Relaxed structures from a DFT study of gaseous Rh(C5Me5)(CO)2; name: dicarbonyl(pentamethylcyclopentadienyl)rhodium

They can include metastable forms and fragments. An ion may have rearranged or come apart. Learned potentials proposed many of the starting structures.

The neutral form of Rh(C5Me5)(CO)2 (12 C, 15 H, 2 O and 1 Rh atoms, singlet), relaxed in ωB97X-D3(BJ):
30
pbc="F F F"
Rh -0.067 1.372 -0.398
C 1.1 -1.232 -2.244
C 0.526 -0.763 -0.939
C 1.24 -0.392 0.219
C 2.731 -0.386 0.399
C 0.267 -0.061 1.253
C 0.61 0.291 2.673
C -1.046 -0.327 0.751
C -2.33 -0.274 1.526
C -0.896 -0.663 -0.632
C -2.004 -1.062 -1.565
H 0.482 -0.911 -3.094
H 2.114 -0.836 -2.401
H 1.159 -2.334 -2.272
H 3.076 -1.34 0.833
H 3.249 -0.245 -0.56
H 3.051 0.42 1.073
H 0.768 -0.623 3.27
H 1.532 0.888 2.728
H -0.194 0.87 3.148
H -3.177 0.001 0.882
H -2.558 -1.255 1.979
H -2.278 0.465 2.338
H -2.944 -0.552 -1.311
H -2.183 -2.149 -1.51
H -1.76 -0.816 -2.608
C -0.797 2.255 -1.872
O -1.26 2.77 -2.785
C 0.589 2.964 0.324
O 1 3.926 0.793

The cation of Rh(C5Me5)(CO)2 (12 C, 15 H, 2 O and 1 Rh atoms, charge +1, doublet), relaxed in ωB97X-D3(BJ):
30
pbc="F F F"
Rh 0.2 1.268 -0.543
C 0.895 -1.676 -1.958
C 0.346 -0.935 -0.78
C 1.071 -0.55 0.389
C 2.519 -0.814 0.658
C 0.142 0.099 1.295
C 0.464 0.575 2.681
C -1.174 0.026 0.719
C -2.444 0.486 1.356
C -1.035 -0.526 -0.602
C -2.161 -0.819 -1.549
H 0.344 -1.443 -2.878
H 1.958 -1.449 -2.12
H 0.806 -2.761 -1.782
H 2.626 -1.793 1.154
H 3.105 -0.841 -0.27
H 2.953 -0.056 1.324
H 0.33 -0.252 3.397
H 1.504 0.92 2.76
H -0.196 1.397 2.989
H -3.176 0.82 0.608
H -2.897 -0.35 1.916
H -2.269 1.305 2.066
H -2.961 -0.072 -1.469
H -2.595 -1.805 -1.315
H -1.817 -0.846 -2.592
C -0.027 1.868 -2.389
O -0.157 2.142 -3.477
C 1.445 2.664 0.024
O 2.201 3.419 0.391

The anion of Rh(C5Me5)(CO)2 (12 C, 15 H, 2 O and 1 Rh atoms, charge -1, doublet), relaxed in ωB97X-D3(BJ):
30
pbc="F F F"
Rh -0.043 1.537 -0.437
C 1.094 -1.299 -2.21
C 0.511 -0.861 -0.895
C 1.224 -0.421 0.257
C 2.718 -0.352 0.416
C 0.264 -0.132 1.281
C 0.587 0.297 2.685
C -1.041 -0.398 0.759
C -2.332 -0.293 1.525
C -0.884 -0.863 -0.58
C -1.972 -1.222 -1.551
H 0.481 -0.945 -3.054
H 2.108 -0.895 -2.354
H 1.161 -2.402 -2.288
H 3.133 -1.279 0.857
H 3.216 -0.194 -0.554
H 3.012 0.485 1.068
H 0.788 -0.565 3.35
H 1.476 0.947 2.708
H -0.242 0.871 3.128
H -3.179 -0.073 0.857
H -2.572 -1.227 2.07
H -2.291 0.52 2.266
H -2.967 -1.147 -1.086
H -1.861 -2.254 -1.931
H -1.967 -0.545 -2.424
C -0.785 2.311 -1.963
O -1.106 3.105 -2.759
C 0.574 3.109 0.278
O 0.895 4.188 0.582
